Relaxed structures from a DFT study of SiH2(NEt2)2 adsorbed on Si(100)-(2×1), with one H on each dimer atom

They can include metastable forms and reference structures, such as a clean host or a free molecule. Learned potentials proposed many of the starting structures, and made any amorphous part.

A slab (C8H70N2Si113), relaxed in r2SCAN+rVV10 with the first 64 atoms held:
193
Lattice="15.3747 0 0 0 15.3747 0 0 0 34" pbc="T T F"
H 1.139 0 5.006
H 2.704 0 5.006
H 4.983 0 5.006
H 6.548 0 5.006
H 8.827 0 5.006
H 10.392 0 5.006
H 12.671 0 5.006
H 14.235 0 5.006
H 1.137 3.844 5
H 2.707 3.844 5
H 4.98 3.844 5
H 6.551 3.844 5
H 8.824 3.844 5
H 10.395 3.844 5
H 12.668 3.844 5
H 14.238 3.844 5
H 1.139 7.687 5.006
H 2.704 7.687 5.006
H 4.983 7.687 5.006
H 6.548 7.687 5.006
H 8.827 7.687 5.006
H 10.392 7.687 5.006
H 12.671 7.687 5.006
H 14.235 7.687 5.006
H 1.137 11.531 5
H 2.707 11.531 5
H 4.98 11.531 5
H 6.551 11.531 5
H 8.824 11.531 5
H 10.395 11.531 5
H 12.668 11.531 5
H 14.238 11.531 5
Si 0 0 5.928
Si 3.844 0 5.928
Si 7.687 0 5.928
Si 11.531 0 5.928
Si 0 3.844 5.928
Si 3.844 3.844 5.928
Si 7.687 3.844 5.928
Si 11.531 3.844 5.928
Si 0 7.687 5.928
Si 3.844 7.687 5.928
Si 7.687 7.687 5.928
Si 11.531 7.687 5.928
Si 0 11.531 5.928
Si 3.844 11.531 5.928
Si 7.687 11.531 5.928
Si 11.531 11.531 5.928
Si 0 1.922 7.287
Si 3.844 1.922 7.287
Si 7.687 1.922 7.287
Si 11.531 1.922 7.287
Si 0 5.766 7.287
Si 3.844 5.766 7.287
Si 7.687 5.766 7.287
Si 11.531 5.766 7.287
Si 0 9.609 7.287
Si 3.844 9.609 7.287
Si 7.687 9.609 7.287
Si 11.531 9.609 7.287
Si 0 13.453 7.287
Si 3.844 13.453 7.287
Si 7.687 13.453 7.287
Si 11.531 13.453 7.287
Si 1.922 1.955 8.643
Si 5.766 1.957 8.646
Si 9.609 1.956 8.646
Si 13.453 1.956 8.645
Si 1.922 5.733 8.643
Si 5.766 5.732 8.646
Si 9.609 5.732 8.646
Si 13.453 5.732 8.645
Si 1.921 9.645 8.642
Si 5.766 9.64 8.644
Si 9.608 9.64 8.645
Si 13.454 9.643 8.641
Si 1.923 13.421 8.644
Si 5.765 13.421 8.643
Si 9.61 13.421 8.644
Si 13.453 13.423 8.643
Si 1.925 0.001 9.919
Si 5.766 0.001 9.918
Si 9.61 0.001 9.92
Si 13.453 0.002 9.919
Si 1.918 7.691 9.912
Si 5.768 7.686 9.92
Si 9.606 7.686 9.922
Si 13.455 7.689 9.915
Si 1.922 3.843 10.084
Si 5.771 3.844 10.092
Si 9.607 3.845 10.09
Si 13.451 3.843 10.089
Si 1.922 11.533 10.084
Si 5.762 11.531 10.081
Si 9.609 11.531 10.083
Si 13.458 11.532 10.08
Si 0.003 0 11.232
Si 3.846 0.005 11.238
Si 7.687 0 11.233
Si 11.532 0.004 11.238
Si -0.001 7.688 11.234
Si 3.839 7.694 11.223
Si 7.686 7.679 11.245
Si 11.535 7.692 11.228
Si 0.001 3.846 11.487
Si 3.844 3.842 11.485
Si 7.691 3.847 11.502
Si 11.528 3.844 11.493
Si 0.001 11.532 11.486
Si 3.843 11.534 11.485
Si 7.683 11.528 11.479
Si 11.538 11.532 11.476
Si 0.005 1.813 12.723
Si 3.849 1.816 12.736
Si 7.689 1.809 12.731
Si 11.529 1.813 12.741
Si -0.001 5.876 12.729
Si 3.836 5.879 12.707
Si 11.532 5.882 12.721
Si 0.001 9.501 12.727
Si 3.842 9.503 12.723
Si 7.684 9.504 12.723
Si 11.537 9.507 12.718
Si 0.003 13.563 12.727
Si 3.845 13.564 12.728
Si 7.683 13.555 12.718
Si 11.538 13.556 12.72
Si 7.69 5.873 12.757
Si 9.603 1.17 13.943
Si 13.46 1.202 13.943
Si 1.925 6.483 13.943
Si 5.744 6.489 13.936
Si 9.624 6.514 13.946
Si 13.45 6.486 13.946
Si 1.923 8.892 13.945
Si 5.762 8.895 13.943
Si 9.614 8.914 13.935
Si 13.452 8.895 13.945
Si 9.61 14.144 13.932
Si 1.924 14.173 13.948
Si 5.769 14.169 13.947
Si 13.454 14.169 13.946
Si 1.924 1.207 13.95
Si 5.773 1.203 13.954
H 1.918 1.742 15.345
H 5.786 1.735 15.348
H 13.482 1.738 15.336
H 1.935 5.944 15.336
H 5.671 5.96 15.326
H 13.447 5.951 15.341
H 1.924 9.426 15.34
H 5.758 9.427 15.338
H 9.618 9.45 15.33
H 13.449 9.43 15.339
H 1.922 13.637 15.342
H 5.771 13.63 15.34
H 9.609 13.613 15.328
H 13.454 13.635 15.34
H 9.583 1.647 15.353
H 8.198 3.913 15.427
H 9.692 6.029 15.353
H 10.544 3.62 15.852
H 4.488 3.993 16.215
H 7.475 5.872 16.741
Si 8.008 4.484 16.795
C 10.76 3.863 16.897
H 11.579 4.594 16.871
H 12.122 2.198 17.175
H 4.247 2.622 17.299
C 4.359 3.707 17.261
H 7.815 1.822 17.362
N 9.575 4.465 17.486
H 10.44 1.838 17.594
C 11.216 2.606 17.629
H 3.429 4.149 17.626
N 6.824 3.628 17.686
H 11.289 6.606 17.823
H 9.635 7.222 17.773
H 6.166 1.646 17.912
H 5.61 5.272 18.035
C 7.076 2.241 18.056
C 5.544 4.183 18.098
C 10.349 6.66 18.377
H 11.435 2.814 18.678
C 9.807 5.267 18.684
H 5.361 3.945 19.154
H 8.861 5.354 19.23
H 10.536 7.218 19.298
H 10.492 4.738 19.357
C 7.584 2.086 19.485
H 8.531 2.614 19.604
H 7.739 1.034 19.733
H 6.872 2.498 20.202

A slab (C8H70N2Si113), relaxed in r2SCAN+rVV10 with the first 64 atoms held:
193
Lattice="15.3747 0 0 0 15.3747 0 0 0 34" pbc="T T F"
H 1.139 0 5.006
H 2.704 0 5.006
H 4.983 0 5.006
H 6.548 0 5.006
H 8.827 0 5.006
H 10.392 0 5.006
H 12.671 0 5.006
H 14.235 0 5.006
H 1.137 3.844 5
H 2.707 3.844 5
H 4.98 3.844 5
H 6.551 3.844 5
H 8.824 3.844 5
H 10.395 3.844 5
H 12.668 3.844 5
H 14.238 3.844 5
H 1.139 7.687 5.006
H 2.704 7.687 5.006
H 4.983 7.687 5.006
H 6.548 7.687 5.006
H 8.827 7.687 5.006
H 10.392 7.687 5.006
H 12.671 7.687 5.006
H 14.235 7.687 5.006
H 1.137 11.531 5
H 2.707 11.531 5
H 4.98 11.531 5
H 6.551 11.531 5
H 8.824 11.531 5
H 10.395 11.531 5
H 12.668 11.531 5
H 14.238 11.531 5
Si 0 0 5.928
Si 3.844 0 5.928
Si 7.687 0 5.928
Si 11.531 0 5.928
Si 0 3.844 5.928
Si 3.844 3.844 5.928
Si 7.687 3.844 5.928
Si 11.531 3.844 5.928
Si 0 7.687 5.928
Si 3.844 7.687 5.928
Si 7.687 7.687 5.928
Si 11.531 7.687 5.928
Si 0 11.531 5.928
Si 3.844 11.531 5.928
Si 7.687 11.531 5.928
Si 11.531 11.531 5.928
Si 0 1.922 7.287
Si 3.844 1.922 7.287
Si 7.687 1.922 7.287
Si 11.531 1.922 7.287
Si 0 5.766 7.287
Si 3.844 5.766 7.287
Si 7.687 5.766 7.287
Si 11.531 5.766 7.287
Si 0 9.609 7.287
Si 3.844 9.609 7.287
Si 7.687 9.609 7.287
Si 11.531 9.609 7.287
Si 0 13.453 7.287
Si 3.844 13.453 7.287
Si 7.687 13.453 7.287
Si 11.531 13.453 7.287
Si 1.922 1.955 8.644
Si 5.766 1.955 8.646
Si 9.608 1.956 8.645
Si 13.453 1.954 8.643
Si 1.922 5.732 8.644
Si 5.766 5.732 8.646
Si 9.608 5.732 8.645
Si 13.453 5.734 8.643
Si 1.922 9.64 8.644
Si 5.765 9.642 8.645
Si 9.61 9.643 8.643
Si 13.453 9.643 8.644
Si 1.92 13.418 8.641
Si 5.767 13.422 8.646
Si 9.608 13.423 8.645
Si 13.454 13.418 8.643
Si 5.769 0.002 9.923
Si 9.605 0.002 9.921
Si 1.923 7.686 9.92
Si 5.766 7.687 9.921
Si 9.61 7.688 9.917
Si 13.453 7.688 9.917
Si 1.919 15.372 9.913
Si 13.455 15.373 9.915
Si 1.923 3.845 10.087
Si 5.767 3.844 10.089
Si 9.605 3.843 10.089
Si 13.454 3.844 10.082
Si 1.919 11.53 10.082
Si 5.766 11.532 10.086
Si 9.611 11.533 10.083
Si 13.452 11.531 10.087
Si 0 0 11.234
Si 7.687 0.011 11.248
Si -0.001 7.688 11.233
Si 3.844 7.684 11.239
Si 7.689 7.689 11.234
Si 11.532 7.688 11.233
Si 3.838 15.369 11.226
Si 11.533 15.37 11.226
Si 0 3.843 11.486
Si 3.845 3.845 11.49
Si 7.684 3.841 11.499
Si 11.532 3.845 11.481
Si -0.001 11.531 11.488
Si 3.839 11.53 11.481
Si 7.692 11.536 11.485
Si 11.531 11.531 11.488
Si 0 1.813 12.728
Si 3.839 1.807 12.715
Si 11.536 1.812 12.71
Si 3.848 5.873 12.74
Si 7.688 5.877 12.729
Si 11.532 5.874 12.724
Si 15.372 5.874 12.724
Si -0.001 9.499 12.728
Si 3.84 9.503 12.724
Si 7.693 9.506 12.723
Si 11.531 9.499 12.728
Si -0.001 13.562 12.728
Si 3.839 13.557 12.72
Si 7.69 13.563 12.73
Si 11.53 13.563 12.727
Si 7.682 1.819 12.759
Si 1.924 1.203 13.944
Si 5.744 1.184 13.944
Si 9.627 1.211 13.944
Si 13.449 1.206 13.943
Si 1.917 6.483 13.945
Si 5.774 6.508 13.945
Si 9.611 6.481 13.944
Si 13.452 6.481 13.947
Si 1.922 8.892 13.947
Si 5.767 8.911 13.938
Si 9.609 8.889 13.948
Si 13.452 8.889 13.947
Si 1.922 14.17 13.946
Si 5.76 14.157 13.94
Si 13.451 14.173 13.946
Si 9.612 14.177 13.951
H 1.929 1.741 15.339
H 5.658 1.679 15.346
H 13.442 1.745 15.336
H 9.695 1.751 15.331
H 1.897 5.945 15.338
H 9.617 5.939 15.333
H 13.451 5.943 15.341
H 1.922 9.425 15.342
H 5.767 9.442 15.334
H 9.609 9.424 15.343
H 13.453 9.424 15.342
H 1.924 13.636 15.341
H 5.755 13.624 15.335
H 9.616 13.643 15.346
H 13.451 13.639 15.341
H 5.794 6.017 15.35
H 7.265 3.703 15.69
H 4.916 4.038 15.926
H 10.661 3.902 16.52
H 7.75 1.575 16.757
H 3.734 3.168 16.876
Si 7.301 2.976 16.999
C 4.619 3.813 16.954
H 3.43 5.615 17.161
H 7.586 6.062 17.24
N 5.703 3.091 17.601
C 10.876 3.785 17.585
H 11.83 3.262 17.686
C 4.251 5.107 17.671
H 5.107 5.785 17.7
H 9.272 6.241 17.717
H 5.325 0.355 17.824
H 3.745 1.144 17.827
H 9.734 1.988 17.868
H 10.995 4.78 18.017
N 8.429 3.57 18.147
C 8.263 6.084 18.099
C 9.763 3.002 18.277
C 4.652 0.981 18.413
H 3.938 4.917 18.7
H 7.991 6.944 18.717
C 5.328 2.302 18.77
C 8.155 4.79 18.901
H 4.372 0.432 19.315
H 10.003 2.901 19.345
H 7.143 4.722 19.315
H 6.232 2.105 19.356
H 4.671 2.895 19.418
H 8.841 4.822 19.755

A slab (C8H70N2Si113), relaxed in r2SCAN+rVV10 with the first 64 atoms held:
193
Lattice="15.3747 0 0 0 15.3747 0 0 0 34" pbc="T T F"
H 1.139 0 5.006
H 2.704 0 5.006
H 4.983 0 5.006
H 6.548 0 5.006
H 8.827 0 5.006
H 10.392 0 5.006
H 12.671 0 5.006
H 14.235 0 5.006
H 1.137 3.844 5
H 2.707 3.844 5
H 4.98 3.844 5
H 6.551 3.844 5
H 8.824 3.844 5
H 10.395 3.844 5
H 12.668 3.844 5
H 14.238 3.844 5
H 1.139 7.687 5.006
H 2.704 7.687 5.006
H 4.983 7.687 5.006
H 6.548 7.687 5.006
H 8.827 7.687 5.006
H 10.392 7.687 5.006
H 12.671 7.687 5.006
H 14.235 7.687 5.006
H 1.137 11.531 5
H 2.707 11.531 5
H 4.98 11.531 5
H 6.551 11.531 5
H 8.824 11.531 5
H 10.395 11.531 5
H 12.668 11.531 5
H 14.238 11.531 5
Si 0 0 5.928
Si 3.844 0 5.928
Si 7.687 0 5.928
Si 11.531 0 5.928
Si 0 3.844 5.928
Si 3.844 3.844 5.928
Si 7.687 3.844 5.928
Si 11.531 3.844 5.928
Si 0 7.687 5.928
Si 3.844 7.687 5.928
Si 7.687 7.687 5.928
Si 11.531 7.687 5.928
Si 0 11.531 5.928
Si 3.844 11.531 5.928
Si 7.687 11.531 5.928
Si 11.531 11.531 5.928
Si 0 1.922 7.287
Si 3.844 1.922 7.287
Si 7.687 1.922 7.287
Si 11.531 1.922 7.287
Si 0 5.766 7.287
Si 3.844 5.766 7.287
Si 7.687 5.766 7.287
Si 11.531 5.766 7.287
Si 0 9.609 7.287
Si 3.844 9.609 7.287
Si 7.687 9.609 7.287
Si 11.531 9.609 7.287
Si 0 13.453 7.287
Si 3.844 13.453 7.287
Si 7.687 13.453 7.287
Si 11.531 13.453 7.287
Si 1.923 1.956 8.647
Si 5.764 1.956 8.647
Si 9.609 1.956 8.643
Si 13.452 1.957 8.644
Si 1.923 5.731 8.647
Si 5.764 5.731 8.647
Si 9.609 5.733 8.643
Si 13.453 5.732 8.645
Si 1.923 9.64 8.645
Si 5.765 9.64 8.644
Si 9.61 9.643 8.642
Si 13.452 9.641 8.642
Si 1.922 13.423 8.645
Si 5.765 13.421 8.644
Si 9.61 13.421 8.642
Si 13.452 13.421 8.642
Si 1.924 0.002 9.923
Si 5.763 0.001 9.92
Si 9.61 0 9.915
Si 13.45 0.002 9.914
Si 1.924 7.686 9.921
Si 5.763 7.686 9.921
Si 9.61 7.689 9.915
Si 13.453 7.687 9.917
Si 1.924 3.844 10.094
Si 5.76 3.844 10.094
Si 9.609 3.845 10.086
Si 13.455 3.844 10.09
Si 1.922 11.532 10.082
Si 5.768 11.531 10.081
Si 9.61 11.532 10.082
Si 13.448 11.53 10.078
Si 3.846 0.002 11.243
Si 7.689 0 11.229
Si 11.53 0 11.232
Si 15.37 0.004 11.229
Si -0.001 7.688 11.233
Si 3.843 7.681 11.243
Si 7.689 7.691 11.23
Si 11.531 7.688 11.233
Si 0.002 3.842 11.495
Si 3.841 3.842 11.508
Si 7.687 3.845 11.487
Si 11.531 3.844 11.488
Si 3.847 11.532 11.479
Si 7.69 11.534 11.481
Si 11.53 11.533 11.484
Si 15.368 11.53 11.473
Si 0.001 1.808 12.735
Si 7.689 1.811 12.722
Si 11.53 1.812 12.726
Si -0.001 5.879 12.731
Si 7.691 5.88 12.723
Si 11.531 5.877 12.727
Si 3.845 9.507 12.721
Si 7.691 9.505 12.721
Si 11.53 9.503 12.724
Si 15.37 9.507 12.719
Si 3.849 13.554 12.727
Si 7.689 13.563 12.722
Si 11.53 13.562 12.726
Si 15.364 13.557 12.709
Si 3.84 1.807 12.751
Si 3.842 5.876 12.754
Si 5.776 1.198 13.95
Si 9.608 1.204 13.945
Si 13.449 1.201 13.947
Si 5.778 6.502 13.946
Si 9.61 6.487 13.946
Si 13.451 6.491 13.945
Si 1.919 8.915 13.938
Si 5.768 8.907 13.94
Si 9.609 8.895 13.945
Si 13.452 8.898 13.943
Si 1.912 14.142 13.926
Si 5.771 14.166 13.948
Si 9.608 14.17 13.945
Si 13.453 14.167 13.944
Si 1.914 1.169 13.953
Si 1.912 6.512 13.953
H 5.818 1.724 15.345
H 9.605 1.74 15.339
H 13.434 1.735 15.342
H 5.819 5.995 15.348
H 9.607 5.951 15.34
H 13.45 5.963 15.341
H 5.769 9.442 15.334
H 9.608 9.432 15.338
H 13.454 9.434 15.337
H 1.917 9.453 15.332
H 1.885 13.586 15.311
H 5.787 13.63 15.342
H 9.606 13.634 15.339
H 13.459 13.628 15.337
H 1.906 1.652 15.36
H 2.951 3.866 15.431
H 1.878 6.019 15.361
H 0.646 3.594 16.005
C 3.557 3.826 16.34
H 4.326 4.598 16.262
H 4.042 2.849 16.374
H 4.069 0.284 16.681
H 15.284 2.289 16.913
C 0.426 3.247 17.026
H 3.73 13.204 16.959
H 2.402 15.249 17.02
H 13.953 4.373 17.133
C 3.4 15.273 17.47
C 2.701 4.029 17.583
H 2.245 5.027 17.567
N 1.67 3.012 17.738
C 14.871 4.242 17.712
H 6.032 0.763 17.809
H 15.34 5.222 17.817
C 3.814 13.853 17.832
H 5.563 2.421 18.195
H 4.85 13.806 18.174
H 3.35 4.013 18.467
N 3.344 0.804 18.609
C 5.763 1.437 18.625
H 3.175 13.457 18.623
H 0.712 0.902 18.738
H 14.602 3.887 18.709
Si 1.933 1.743 18.864
H 6.632 1.52 19.282
C 4.557 0.924 19.405
H 4.809 15.333 19.861
H 4.343 1.603 20.233
H 2.117 2.275 20.243
